Relaxed structures from a DFT study of the aqueous equilibrium [Ni(NO3)(H2O)5]⁺ ⇌ [Ni(NO3)(OH)(H2O)4] + H⁺; ligand, in any protonation state: nitrate

They can include metastable forms and fragments. Learned potentials proposed many of the starting structures.

A dissolved species (10 H, 1 N, 1 Ni and 8 O atoms, charge +1, triplet), relaxed in B3LYP-D4 in a continuum of water:
20
pbc="F F F"
Ni -0.145 0.23 -0.256
O 1.206 0.153 1.338
N 1.548 -0.844 2.053
O 2.429 -0.687 2.901
O 0.997 -1.951 1.888
O 1.208 -0.783 -1.476
O -1.42 1.349 0.958
O 0.766 2.019 -0.828
O -1.482 0.471 -1.837
O -1.085 -1.558 0.211
H 1.715 1.93 -1.017
H -1.391 1.096 1.895
H -1.759 -0.363 -2.249
H 1.829 -1.353 -0.992
H -1.935 -1.432 0.663
H -1.132 1.015 -2.562
H -2.356 1.291 0.703
H -0.473 -1.933 0.887
H 0.778 -1.368 -2.123
H 0.703 2.717 -0.156

A dissolved species (8 H, 1 N, 1 Ni and 7 O atoms, charge +1, triplet), relaxed in B3LYP-D4 in a continuum of water:
17
pbc="F F F"
Ni -0.063 -0.063 0.011
O -1.59 0.318 -1.432
N -1.97 -0.896 -1.433
O -1.32 -1.668 -0.663
O -2.893 -1.287 -2.124
O -1.432 0.327 1.517
O 1.26 -0.508 -1.518
O 1.144 -1.004 1.39
O 0.755 1.812 0.236
H -1.027 0.452 2.391
H -1.978 1.118 1.37
H 1.105 -0.001 -2.332
H 2.194 -0.363 -1.296
H 1.531 -1.84 1.079
H 1.897 -0.467 1.688
H 0.696 2.181 1.133
H 1.691 1.889 -0.017

A dissolved species (10 H, 1 N, 1 Ni and 8 O atoms, charge +1, triplet), relaxed in B3LYP-D4 in a continuum of water:
20
pbc="F F F"
Ni -0.13 -0.316 0.156
O -0.602 0.926 -1.453
N -0.086 2.074 -1.66
O -0.41 2.695 -2.674
O 0.728 2.54 -0.837
O -0.319 1.261 1.504
O 1.915 0.065 0.019
O 0.275 -1.694 1.667
O -0.032 -1.877 -1.222
O -2.159 -0.728 0.41
H -2.711 0.068 0.488
H 0.593 -2.58 -0.977
H -0.446 -1.796 2.31
H 0.113 2.035 1.097
H 2.36 -0.465 -0.663
H 1.063 -1.483 2.194
H 2.015 0.994 -0.265
H 0.231 -1.597 -2.115
H -2.543 -1.234 -0.325
H 0.146 1.111 2.344

A dissolved species (10 H, 1 N, 1 Ni and 8 O atoms, charge +1, triplet), relaxed in B3LYP-D4 in a continuum of water:
20
pbc="F F F"
Ni -0.146 -0.31 -0.135
O -0.914 1.02 1.275
N -0.312 2.061 1.704
O -0.885 2.779 2.526
O 0.833 2.325 1.285
O -0.863 -1.837 1.094
O 1.714 -0.329 0.809
O -1.99 -0.33 -1.109
O 0.522 -1.756 -1.478
O 0.434 1.26 -1.381
H -2.267 0.543 -1.432
H 0.03 -1.761 -2.315
H 2.449 -0.575 0.222
H -0.803 -1.629 2.041
H 1.091 1.005 -2.051
H -2.722 -0.64 -0.55
H 1.458 -1.683 -1.729
H -0.384 -2.675 0.985
H 1.884 0.598 1.068
H 0.87 1.935 -0.83

A dissolved species (10 H, 1 N, 1 Ni and 8 O atoms, charge +1, triplet), relaxed in B3LYP-D4 in a continuum of water:
20
pbc="F F F"
Ni -0.304 0.075 -0.058
O 3.733 0.973 -0.401
N 2.678 0.35 -0.546
O 1.578 0.949 -0.311
O 2.672 -0.841 -0.917
O -2.219 -0.696 0.255
O -1.039 1.328 -1.555
O 0.063 -1.374 -1.492
O -0.655 1.594 1.324
O 0.412 -1.188 1.443
H 0.768 -0.704 2.206
H -2.341 -1.1 1.13
H -2.933 -0.043 0.17
H -1.638 2.019 -1.229
H -1.533 0.864 -2.251
H -0.289 -2.248 -1.261
H 1.043 -1.454 -1.46
H 0.144 1.906 1.78
H -1.277 1.35 2.029
H 1.138 -1.761 1.145

A dissolved species (10 H, 1 N, 1 Ni and 8 O atoms, charge +1, triplet), relaxed in B3LYP-D4 in a continuum of water:
20
pbc="F F F"
Ni -0.132 -0.071 -0.222
O -0.923 0.734 1.539
N -0.297 1.022 2.61
O 0.835 0.541 2.819
O -0.836 1.773 3.427
O -1.543 1.099 -1.214
O 0.491 -0.794 -2.079
O 1.273 -1.198 0.794
O 1.192 1.538 -0.346
O -1.502 -1.636 -0.059
H 1.356 -0.703 1.643
H -1.889 0.701 -2.029
H -2.325 1.318 -0.681
H 1.325 -0.402 -2.387
H 0.634 -1.755 -2.104
H 2.153 -1.185 0.384
H 1.108 2.051 -1.167
H 2.13 1.294 -0.287
H -1.097 -2.465 0.247
H -1.954 -1.862 -0.889

A dissolved species with 12 outer waters (34 H, 1 N, 1 Ni and 20 O atoms, charge +1, triplet), relaxed in B3LYP-D4 in a continuum of water:
56
pbc="F F F"
Ni 0.149 0.124 0.046
O -0.191 1.513 -1.556
N -0.748 2.655 -1.569
O -0.953 3.206 -2.651
O -1.075 3.2 -0.491
O -0.194 1.594 1.506
O 2.186 0.529 0.06
O 0.51 -1.307 1.526
O 0.461 -1.273 -1.495
O -1.864 -0.365 0.068
H -2.478 0.399 0.214
H 0.987 -2.046 -1.169
H -0.281 -1.46 2.104
H -0.481 2.359 0.956
H 2.618 0.882 -0.762
H 1.227 -1.051 2.16
H 2.436 1.127 0.796
H 0.922 -0.873 -2.276
H -2.141 -0.789 -0.775
H 0.661 1.847 1.94
O 2.279 -0.636 3.502
H 1.679 -0.896 4.252
H 3.087 -1.161 3.605
O 0.43 -1.405 5.312
H -0.335 -1.474 4.693
H 0.17 -0.737 5.965
O 1.303 0.258 -3.545
H 0.942 0.026 -4.438
H 0.66 0.875 -3.143
O 3.378 1.401 -2.212
H 4.238 0.975 -2.345
H 2.77 0.975 -2.861
O -2.327 1.072 3.118
H -1.489 1.321 2.654
H -2.348 1.599 3.931
O 2.293 1.855 2.48
H 2.392 1.026 3.011
H 2.745 2.563 2.961
O -1.505 -1.515 3.349
H -1.934 -0.623 3.318
H -2.222 -2.165 3.305
O -3.47 1.76 0.649
H -3.25 1.665 1.601
H -2.885 2.469 0.332
O 0.132 -0.376 -5.92
H -0.799 -0.438 -5.585
H 0.353 -1.271 -6.219
O -2.085 -1.651 -2.375
H -1.118 -1.692 -2.171
H -2.399 -2.568 -2.352
O -2.363 -0.397 -4.816
H -3.051 -0.858 -5.318
H -2.304 -0.877 -3.954
O 1.548 -3.306 -0.085
H 1.224 -2.734 0.649
H 2.511 -3.33 0.02

A dissolved species (9 H, 1 N, 1 Ni and 8 O atoms, triplet), relaxed in B3LYP-D4 in a continuum of water:
19
pbc="F F F"
Ni 0.093 0.292 0.399
O -1.446 -0.61 -0.774
N -1.317 -1.512 -1.658
O -0.176 -1.84 -2.05
O -2.33 -2.051 -2.117
O -1.311 0.16 1.986
O 0.778 -1.664 0.908
O 1.356 0.316 -1.295
O -0.779 2.136 -0.207
O 1.363 1.163 1.626
H 2.291 0.187 -1.066
H -0.261 2.863 0.176
H 0.958 -2.197 0.115
H -2.227 0.327 1.711
H 2.16 1.419 1.142
H 1.078 -0.5 -1.765
H -0.737 2.275 -1.167
H -1.127 0.826 2.669
H 1.632 -1.593 1.366

A dissolved species (7 H, 1 N, 1 Ni and 7 O atoms, triplet), relaxed in B3LYP-D4 in a continuum of water:
16
pbc="F F F"
Ni 0.012 0.224 0.044
O -0.412 -1.508 -1.223
N -0.698 -0.778 -2.219
O -0.611 0.472 -2.033
O -1.038 -1.251 -3.295
O 0.508 -0.809 1.798
O -2.027 0.162 0.588
O 0.254 2.025 0.76
O 2.003 0.08 -0.632
H 1.409 -0.623 2.109
H -0.069 -0.591 2.548
H -2.221 0.792 1.3
H -2.337 -0.699 0.914
H 0.242 2.663 0.033
H 2.596 0.65 -0.115
H 2.388 -0.81 -0.577

A dissolved species (9 H, 1 N, 1 Ni and 8 O atoms, triplet), relaxed in B3LYP-D4 in a continuum of water:
19
pbc="F F F"
Ni 0.433 0.215 0.166
O -1.587 0.629 -0.391
N -2.364 -0.138 -1.038
O -1.972 -1.278 -1.374
O -3.499 0.258 -1.322
O 0.775 -0.508 -1.808
O -0.147 1.002 2.057
O -0.167 -1.727 0.773
O 0.847 2.18 -0.518
O 2.316 0.022 0.71
H 1.548 -1.096 -1.831
H 0.012 -1.069 -2.039
H 0.589 0.899 2.682
H -0.889 0.521 2.459
H -0.793 -2.018 0.082
H 0.565 -2.364 0.748
H 0.181 2.836 -0.256
H 1.683 2.505 -0.145
H 2.469 -0.872 1.046

A dissolved species (9 H, 1 N, 1 Ni and 8 O atoms, triplet), relaxed in B3LYP-D4 in a continuum of water:
19
pbc="F F F"
Ni 0.379 0.24 0.319
O -1.608 0.617 -0.364
N -2.293 -0.125 -1.134
O -1.81 -1.201 -1.549
O -3.43 0.235 -1.457
O 0.915 -0.292 -1.669
O -0.367 0.842 2.218
O -0.181 -1.77 0.716
O 0.725 2.291 -0.117
O 2.205 0.069 1.035
H 0.198 -0.861 -2.006
H 1.716 -0.84 -1.69
H 0.269 0.595 2.909
H -1.193 0.393 2.463
H -0.716 -2.047 -0.052
H 0.584 -2.368 0.733
H 1.68 2.455 -0.185
H 0.359 2.567 -0.973
H 2.568 -0.799 0.806

A dissolved species (7 H, 1 N, 1 Ni and 7 O atoms, triplet), relaxed in B3LYP-D4 in a continuum of water:
16
pbc="F F F"
Ni 0.022 0.727 0.096
O -1.869 -0.219 0.069
N -2.077 -1.439 -0.234
O -3.229 -1.875 -0.197
O -1.113 -2.166 -0.561
O -0.673 2.145 1.141
O 0.386 -0.046 -1.804
O 1.827 1.786 -0.074
O 0.965 -0.923 0.922
H 0.909 -0.955 1.891
H 0.117 -0.984 -1.812
H 1.91 2.471 0.61
H -1.586 1.977 1.416
H 0.467 -1.7 0.601
H 1.319 -0.037 -2.075
H 2.625 1.239 0.013

A dissolved species (9 H, 1 N, 1 Ni and 8 O atoms, triplet), relaxed in B3LYP-D4 in a continuum of water:
19
pbc="F F F"
Ni 0.34 -0.175 0.141
O 0.173 1.643 -0.985
N -0.85 2.148 -1.537
O -0.702 3.085 -2.331
O -1.989 1.701 -1.278
O 0.521 -1.925 1.33
O 0.749 1.025 1.855
O -0.283 -1.246 -1.584
O 2.247 -0.307 -0.332
O -1.701 -0.15 0.663
H -2.039 0.541 0.044
H -0.145 -2.604 1.132
H 1.377 -2.355 1.169
H 1.704 1.205 1.879
H 0.561 0.566 2.69
H 0.452 -1.769 -1.943
H -0.995 -1.886 -1.417
H 2.445 0.31 -1.05
H -1.865 0.193 1.555

A dissolved species (7 H, 1 N, 1 Ni and 7 O atoms, triplet), relaxed in B3LYP-D4 in a continuum of water:
16
pbc="F F F"
Ni -0.51 -0.265 -0.484
O 1.412 -0.94 -0.018
N 2.146 -0.634 0.975
O 3.163 -1.297 1.19
O 1.831 0.327 1.709
O -2.231 -0.529 -1.258
O -0.249 1.54 0.468
O 0.353 0.388 -2.275
O -1.176 -1.273 1.232
H 0.488 1.339 1.091
H 1.173 0.896 -2.156
H -2.126 -1.153 1.392
H -2.3 -0.141 -2.142
H -0.231 0.959 -2.801
H -1.007 1.792 1.021
H -0.737 -1.01 2.058

A dissolved species (9 H, 1 N, 1 Ni and 8 O atoms, triplet), relaxed in B3LYP-D4 in a continuum of water:
19
pbc="F F F"
Ni 0.371 0.232 0.281
O -1.62 0.61 -0.392
N -2.328 -0.143 -1.128
O -1.917 -1.287 -1.425
O -3.417 0.272 -1.54
O 0.884 -0.271 -1.726
O -0.356 0.819 2.192
O -0.169 -1.776 0.679
O 0.711 2.283 -0.148
O 2.229 0.073 0.915
H 0.248 -0.916 -2.082
H 1.745 -0.72 -1.744
H 0.359 0.731 2.843
H -1.067 0.244 2.52
H -0.781 -1.982 -0.058
H 0.579 -2.387 0.58
H 1.652 2.492 -0.031
H 0.516 2.517 -1.071
H 2.36 -0.789 1.333

A dissolved species (9 H, 1 N, 1 Ni and 8 O atoms, triplet), relaxed in B3LYP-D4 in a continuum of water:
19
pbc="F F F"
Ni 0.359 0.215 0.328
O -1.624 0.606 -0.36
N -2.305 -0.117 -1.149
O -1.787 -1.134 -1.662
O -3.474 0.199 -1.395
O 0.904 -0.327 -1.647
O -0.374 0.825 2.224
O -0.239 -1.791 0.733
O 0.722 2.262 -0.12
O 2.152 -0.031 1.107
H 0.124 -0.82 -1.974
H 1.642 -0.958 -1.667
H 0.277 0.63 2.917
H -1.176 0.346 2.49
H -0.714 -2.133 -0.046
H 0.54 -2.362 0.834
H 1.668 2.446 0.004
H 0.541 2.489 -1.046
H 2.765 -0.345 0.428

A dissolved species with 12 outer waters (33 H, 1 N, 1 Ni and 20 O atoms, triplet), relaxed in B3LYP-D4 in a continuum of water:
55
pbc="F F F"
Ni 0.258 -0.216 -0.445
O -1.603 0.279 -1.47
N -2.278 -0.452 -2.249
O -1.744 -1.45 -2.792
O -3.46 -0.172 -2.47
O 0.898 -1.006 -2.315
O -0.507 0.636 1.306
O -0.557 -2.014 0.194
O 0.88 1.727 -1.038
O 2.056 -0.678 0.387
H 0.081 -1.433 -2.652
H 1.572 -1.707 -2.147
H 0.099 1.336 1.672
H -0.576 -0.03 2.04
H -1.545 -2.055 0.247
H -0.271 -2.813 -0.313
H 1.738 1.906 -0.583
H 1.077 1.731 -2.008
H 1.893 -1.006 1.283
O -3.42 -3.632 -2.052
H -2.822 -2.999 -2.498
H -2.905 -4.45 -1.98
O 1.205 2.422 2.408
H 0.879 3.341 2.238
H 1.989 2.288 1.826
O 3.064 1.673 0.563
H 2.797 0.685 0.527
H 4.012 1.732 0.378
O -2.866 1.887 0.598
H -2.082 1.432 0.987
H -2.956 1.428 -0.255
O 0.088 4.837 1.796
H 0.698 5.544 1.537
H -0.31 4.509 0.946
O 0.459 -4.203 -1.098
H 1.35 -3.788 -1.172
H 0.147 -4.286 -2.012
O 2.704 -2.643 -1.15
H 2.567 -1.892 -0.47
H 3.652 -2.714 -1.328
O -0.984 3.73 -0.443
H -0.314 3.051 -0.685
H -1.731 3.197 -0.09
O 1.302 1.332 -3.695
H 1.274 0.392 -3.405
H 2.206 1.478 -4.011
O 1 0.944 4.7
H 1.143 1.53 3.917
H 1.887 0.668 4.977
O -3.267 -2.185 0.305
H -3.561 -2.699 1.071
H -3.422 -2.77 -0.475
O -0.488 -0.996 3.468
H 0.038 -0.356 4.012
H -1.342 -1.071 3.92

A dissolved species with 12 outer waters (31 H, 1 N, 1 Ni and 19 O atoms, triplet), relaxed in B3LYP-D4 in a continuum of water:
52
pbc="F F F"
Ni -0.51 0.755 0.083
O -1.181 -0.92 -1.151
N -1.846 -0.171 -1.922
O -1.808 1.065 -1.686
O -2.502 -0.63 -2.858
O 0.559 -0.326 1.49
O -2.3 0.527 1.141
O -0.162 2.578 0.84
O 1.134 0.944 -1.203
H 1.542 -0.188 1.469
H 0.26 -0.143 2.419
H -2.301 1.209 1.848
H -2.35 -0.336 1.629
H -0.48 3.227 0.181
H 1.748 1.562 -0.743
H 1.662 0.099 -1.31
O 3.212 0.117 1.261
H 3.782 0.037 2.04
H 3.11 1.086 1.088
O 0.084 -4.156 -3.295
H 0.421 -3.609 -4.021
H -0.872 -3.913 -3.217
O 2.736 -1.173 -1.228
H 3.058 -0.931 -0.337
H 2.275 -2.047 -1.123
O 2.397 2.605 0.588
H 2.757 3.486 0.413
H 1.395 2.71 0.772
O -1.544 2.436 2.989
H -1.886 3.274 3.329
H -0.97 2.638 2.164
O -0.515 0.13 3.929
H -0.886 1.036 3.773
H 0.022 0.187 4.733
O -2.266 -1.719 2.691
H -1.639 -2.293 2.201
H -1.692 -1.22 3.31
O -2.554 -3.478 -2.969
H -2.575 -2.498 -2.938
H -3.117 -3.716 -3.722
O 0.36 2.686 -3.22
H 1.168 3.075 -3.588
H 0.673 1.993 -2.594
O 1.461 -3.566 -0.973
H 0.932 -3.763 -1.783
H 0.812 -3.427 -0.249
O -0.14 -2.964 1.258
H 0.329 -3.455 1.95
H 0.201 -2.038 1.325
O -0.961 4.279 -1.365
H -0.558 5.159 -1.358
H -0.473 3.781 -2.064
